Crystal record: Mn4Rh3Pt (R-3m)

The starting structure is a guess, made by putting other elements into another crystal's structure, and relaxing or resizing it with learned potentials.

We optimised the atoms and lattice with plane-wave r2SCAN in VASP, keeping the symmetry. For comparison we relaxed it with PBEsol (GPAW) and the machine-learned potential PET-OMat-S.

Computing times, on virtual CPUs of a shared AMD EPYC server
Method | k-points | One run
r2SCAN (VASP) | 10×10×10 | not given
r2SCAN (GPAW) | 10×10×10 | 28 min on 8 CPUs
PBEsol (GPAW) | 10×10×10 | 9.1 min on 8 CPUs
PET-OMat-S | n/a | under 1 s on 1 CPU
PBEsol+DMFT (w2dynamics) | 10×10×10 | not given
One run is the wall time to compute the 8-atom cell from scratch, at fixed geometry with those k-points, plus any analysis of its bands, orbitals and charges, which differs between methods. DMFT's k-points and times are for primitive cells, which can have fewer atoms, and one run covers its bands and all the iterations of its loop.

r2SCAN tends to overstate a metal's moments. The formation energy's elemental references include antiferromagnetic fcc Mn. The density of states is a broadened average over interpolated bands, and can be 20% or more from the value at the Fermi level itself. The spins were started parallel, and another order may lie lower.

The crystal is trigonal (R-3m). Its primitive cell in POSCAR format:
Mn4Rh3Pt
1.0
-4.3102 0 0
2.1551 -3.7327 0
2.1551 1.2442 7.0432
Mn Rh Pt
4 3 1
Direct
0.2476 0.1238 0.3714
0.7524 0.8762 0.6286
0.748 0.374 0.122
0.252 0.626 0.878
0 0 0
0.4996 0.2498 0.7495
0.5004 0.7502 0.2505
0 0.5 0.5

Formation energy (eV/atom): r2SCAN gives −0.521, PBEsol gives −0.098, PET-OMat-S gives −0.265
Spin moment per atom (μB): r2SCAN gives 2.19, PBEsol gives 2.13
Volume per atom (Å³): r2SCAN gives 14.16, PBEsol gives 13.77, PET-OMat-S gives 14.33
Bulk modulus (GPa): PET-OMat-S gives 153
Density of states at E_F (states/eV per atom): r2SCAN gives 0.68, PBEsol gives 0.66

It has no band gap in r2SCAN, and the states at the Fermi level are mainly Rh d and Mn d. Dynamical mean-field theory (PBEsol+DMFT in w2dynamics; U = 6 eV and J = 0.76 eV on Mn d; U = 4.5 eV and J = 0.67 eV on Rh d) describes the paramagnet at 600 K. Such results depend on U and J. The paramagnet is a bad metal, in which d electrons of Mn scatter too strongly to form quasiparticles, so it has no mass enhancement. It has unscreened d moments of up to 3.9 μB.

At 0 K, PET-OMat-S finds no imaginary vibration in a supercell of 32 atoms.